Relaxed structures from a DFT study of these cases:
- the reaction Sn* + Hhfac(g) → Sn(hfac)* + H* (on O) at a top Sn atom (originally bonded to 5 O) on bare rutile SnO2(110)
- a top Sn atom (originally bonded to 5 O) carrying 1 hfac (the surface has 1 H on its O atoms) on bare rutile SnO2(110)

They can include metastable forms and reference structures, such as a clean host or a free molecule. Learned potentials proposed many of the starting structures, and made any amorphous part.

A slab (C5F6H2O98Sn48), relaxed in r2SCAN+rVV10 with the first 72 atoms held:
159
Lattice="11.7086 0 0 4.0184 10.9974 0 0 0 32.5" pbc="T T F"
O 7.163 0.916 6
O 9.784 2.749 6
O 12.405 4.582 6
O 3.318 6.415 6
O 5.939 8.248 6
O 8.56 10.081 6
Sn 5.852 0 7.164
Sn 8.473 1.833 7.164
Sn 11.095 3.666 7.164
Sn 13.716 5.498 7.164
Sn 4.628 7.331 7.164
Sn 7.25 9.164 7.164
O 9.682 0.104 7.285
O 4.644 1.728 7.286
O 12.303 1.937 7.285
O 7.265 3.561 7.286
O 3.216 3.77 7.285
O 9.886 5.394 7.286
O 5.837 5.603 7.285
O 12.507 7.226 7.286
O 8.458 7.436 7.285
O 3.42 9.059 7.286
O 11.079 9.269 7.285
O 6.041 10.892 7.286
Sn 11.706 0 7.57
Sn 2.619 1.833 7.57
Sn 5.24 3.666 7.57
Sn 7.861 5.498 7.57
Sn 10.482 7.331 7.57
Sn 13.104 9.164 7.57
O 7.163 0.916 8.616
O 9.784 2.749 8.616
O 12.405 4.582 8.616
O 3.318 6.415 8.616
O 5.939 8.248 8.616
O 8.56 10.08 8.616
O 11.706 0 9.556
O 2.619 1.833 9.556
O 5.24 3.666 9.556
O 7.861 5.499 9.556
O 10.482 7.332 9.556
O 13.103 9.165 9.556
Sn 7.163 0.916 10.634
Sn 9.784 2.749 10.634
Sn 12.405 4.582 10.634
Sn 3.317 6.415 10.634
Sn 5.939 8.248 10.634
Sn 8.56 10.081 10.634
O 9.226 0.756 10.745
O 5.099 1.077 10.744
O 11.847 2.589 10.745
O 7.72 2.91 10.744
O 2.76 4.421 10.745
O 10.341 4.743 10.744
O 5.381 6.254 10.745
O 12.962 6.576 10.744
O 8.002 8.087 10.745
O 3.875 8.409 10.744
O 10.623 9.92 10.745
O 6.496 10.242 10.744
Sn 1.308 0.916 10.898
Sn 3.929 2.749 10.898
Sn 6.551 4.582 10.898
Sn 9.172 6.415 10.898
Sn 11.793 8.248 10.898
Sn 14.414 10.081 10.898
O 11.706 0 12.166
O 2.619 1.833 12.166
O 5.24 3.666 12.166
O 7.861 5.498 12.166
O 10.482 7.331 12.166
O 13.104 9.164 12.166
O 7.182 0.921 12.72
O 9.802 2.755 12.739
O 12.393 4.567 12.74
O 3.296 6.418 12.721
O 5.931 8.259 12.717
O 8.551 10.091 12.718
Sn 5.857 0.005 13.976
Sn 8.486 1.845 14.012
Sn 13.699 5.49 14.017
Sn 4.622 7.328 13.973
Sn 7.249 9.166 13.986
O 4.69 1.675 14.12
O 7.3 3.512 14.149
Sn 11.094 3.668 14.07
O 3.182 3.827 14.129
O 5.795 5.663 14.12
O 12.536 7.174 14.141
O 8.414 7.498 14.125
O 11.033 9.326 14.115
O 9.653 0.155 14.165
Sn 2.629 1.84 14.224
O 12.27 1.977 14.182
Sn 5.241 3.67 14.248
O 9.916 5.349 14.167
Sn 7.856 5.504 14.247
O 3.458 9.009 14.157
Sn 13.093 9.161 14.221
O 6.074 10.836 14.158
Sn 15.724 10.995 14.244
Sn 10.476 7.335 14.251
O 7.155 0.894 15.321
O 3.335 6.428 15.322
O 5.939 8.246 15.325
O 8.556 10.083 15.332
O 9.768 2.733 15.369
O 12.427 4.589 15.378
O 2.701 1.812 16.231
O 13.063 9.155 16.23
O 5.232 3.681 16.264
O 7.798 5.57 16.264
O 10.435 7.405 16.27
O 4.042 10.939 16.308
Sn 7.161 0.909 17.305
Sn 3.316 6.422 17.305
Sn 5.944 8.242 17.303
Sn 8.55 10.093 17.315
O 11.829 2.6 17.403
Sn 9.778 2.765 17.412
Sn 12.402 4.582 17.432
O 10.362 4.716 17.41
O 9.189 0.781 17.537
O 7.72 2.84 17.498
O 13.018 6.564 17.499
Sn 1.354 0.979 17.575
O 5.131 1.025 17.615
O 2.748 4.489 17.55
O 5.338 6.327 17.633
O 3.915 8.389 17.609
O 10.574 9.969 17.629
Sn 14.347 10.052 17.593
O 6.502 10.198 17.604
Sn 3.939 2.779 17.726
Sn 6.55 4.571 17.699
Sn 9.177 6.397 17.682
O 7.96 8.158 17.658
Sn 11.783 8.232 17.716
O 2.587 1.839 18.85
O 11.703 0.014 18.885
O 5.241 3.688 18.893
O 7.909 5.425 18.873
O 10.52 7.249 18.89
O 13.104 9.195 18.856
O 9.935 2.742 19.515
O 12.298 4.56 19.531
H 11.355 0.52 19.63
F 7.476 2.525 20.44
C 9.597 3.591 20.403
C 11.564 5.091 20.411
F 13.171 6.837 20.527
C 10.291 4.709 20.833
C 8.351 3.181 21.209
C 12.275 6.168 21.255
H 9.836 5.299 21.614
F 7.731 4.209 21.78
F 11.434 7.041 21.805
F 8.744 2.335 22.184
F 12.938 5.546 22.25

A slab (C5F6H2O98Sn48), relaxed in r2SCAN+rVV10 with the first 72 atoms held:
159
Lattice="11.7086 0 0 4.0184 10.9974 0 0 0 32.5" pbc="T T F"
O 7.163 0.916 6
O 9.784 2.749 6
O 12.405 4.582 6
O 3.318 6.415 6
O 5.939 8.248 6
O 8.56 10.081 6
Sn 5.852 0 7.164
Sn 8.473 1.833 7.164
Sn 11.095 3.666 7.164
Sn 13.716 5.498 7.164
Sn 4.628 7.331 7.164
Sn 7.25 9.164 7.164
O 9.682 0.104 7.285
O 4.644 1.728 7.286
O 12.303 1.937 7.285
O 7.265 3.561 7.286
O 3.216 3.77 7.285
O 9.886 5.394 7.286
O 5.837 5.603 7.285
O 12.507 7.226 7.286
O 8.458 7.436 7.285
O 3.42 9.059 7.286
O 11.079 9.269 7.285
O 6.041 10.892 7.286
Sn 11.706 0 7.57
Sn 2.619 1.833 7.57
Sn 5.24 3.666 7.57
Sn 7.861 5.498 7.57
Sn 10.482 7.331 7.57
Sn 13.104 9.164 7.57
O 7.163 0.916 8.616
O 9.784 2.749 8.616
O 12.405 4.582 8.616
O 3.318 6.415 8.616
O 5.939 8.248 8.616
O 8.56 10.08 8.616
O 11.706 0 9.556
O 2.619 1.833 9.556
O 5.24 3.666 9.556
O 7.861 5.499 9.556
O 10.482 7.332 9.556
O 13.103 9.165 9.556
Sn 7.163 0.916 10.634
Sn 9.784 2.749 10.634
Sn 12.405 4.582 10.634
Sn 3.317 6.415 10.634
Sn 5.939 8.248 10.634
Sn 8.56 10.081 10.634
O 9.226 0.756 10.745
O 5.099 1.077 10.744
O 11.847 2.589 10.745
O 7.72 2.91 10.744
O 2.76 4.421 10.745
O 10.341 4.743 10.744
O 5.381 6.254 10.745
O 12.962 6.576 10.744
O 8.002 8.087 10.745
O 3.875 8.409 10.744
O 10.623 9.92 10.745
O 6.496 10.242 10.744
Sn 1.308 0.916 10.898
Sn 3.929 2.749 10.898
Sn 6.551 4.582 10.898
Sn 9.172 6.415 10.898
Sn 11.793 8.248 10.898
Sn 14.414 10.081 10.898
O 11.706 0 12.166
O 2.619 1.833 12.166
O 5.24 3.666 12.166
O 7.861 5.498 12.166
O 10.482 7.331 12.166
O 13.104 9.164 12.166
O 7.168 0.905 12.717
O 9.792 2.769 12.72
O 12.412 4.604 12.739
O 3.294 6.415 12.74
O 5.932 8.23 12.72
O 8.567 10.071 12.716
Sn 5.852 0.002 13.984
Sn 8.479 1.837 13.975
Sn 11.109 3.676 14.013
Sn 4.611 7.323 14.015
Sn 7.242 9.16 13.972
O 9.646 0.167 14.118
O 4.686 1.667 14.128
O 12.268 1.991 14.139
O 7.302 3.501 14.118
Sn 2.009 5.497 14.069
O 5.794 5.653 14.131
O 3.459 9.013 14.138
O 6.081 10.832 14.125
Sn 0.001 0.004 14.247
Sn 2.62 1.829 14.247
O 3.181 3.817 14.155
O 9.919 5.351 14.172
Sn 7.85 5.493 14.221
O 12.533 7.185 14.19
Sn 10.481 7.331 14.245
O 8.426 7.491 14.158
Sn 13.111 9.175 14.224
O 11.036 9.32 14.161
Sn 5.239 3.662 14.252
O 7.166 0.909 15.33
O 9.767 2.743 15.321
O 5.962 8.249 15.321
O 8.562 10.076 15.323
O 12.382 4.577 15.371
O 3.328 6.437 15.378
O 7.814 5.48 16.231
O 13.101 9.259 16.236
O 11.711 0.01 16.263
O 2.65 1.768 16.259
O 5.285 3.617 16.267
O 10.444 7.372 16.314
Sn 7.162 0.921 17.313
Sn 9.778 2.752 17.305
Sn 5.938 8.247 17.304
Sn 8.548 10.099 17.298
O 2.742 4.461 17.388
Sn 12.417 4.572 17.416
Sn 3.311 6.418 17.431
O 12.955 6.557 17.446
O 11.78 2.624 17.528
O 10.342 4.707 17.515
O 3.926 8.39 17.505
O 9.177 0.804 17.622
O 5.148 1.017 17.62
O 7.757 2.86 17.618
O 5.372 6.321 17.557
Sn 9.107 6.363 17.582
O 7.994 8.142 17.615
Sn 11.862 8.283 17.576
O 10.585 9.95 17.638
O 6.537 10.176 17.623
Sn 1.302 0.933 17.708
Sn 3.91 2.772 17.693
Sn 6.521 4.581 17.73
Sn 14.447 10.094 17.716
O 11.706 0.028 18.891
O 2.61 1.853 18.869
O 5.213 3.671 18.888
O 7.871 5.519 18.862
O 10.519 7.27 18.861
O 13.13 9.103 18.86
O 12.496 4.594 19.518
O 3.203 6.375 19.532
H 10.344 7.483 19.784
C 12.245 5.374 20.473
C 2.519 6.866 20.466
F 4.106 8.631 20.533
F 10.199 4.167 20.624
C 12.984 6.451 20.944
C 10.974 5.024 21.282
C 3.238 7.957 21.286
F 10.243 6.137 21.533
H 12.594 6.979 21.803
F 14.098 8.824 21.843
F 3.926 7.358 22.277
F 11.297 4.487 22.462
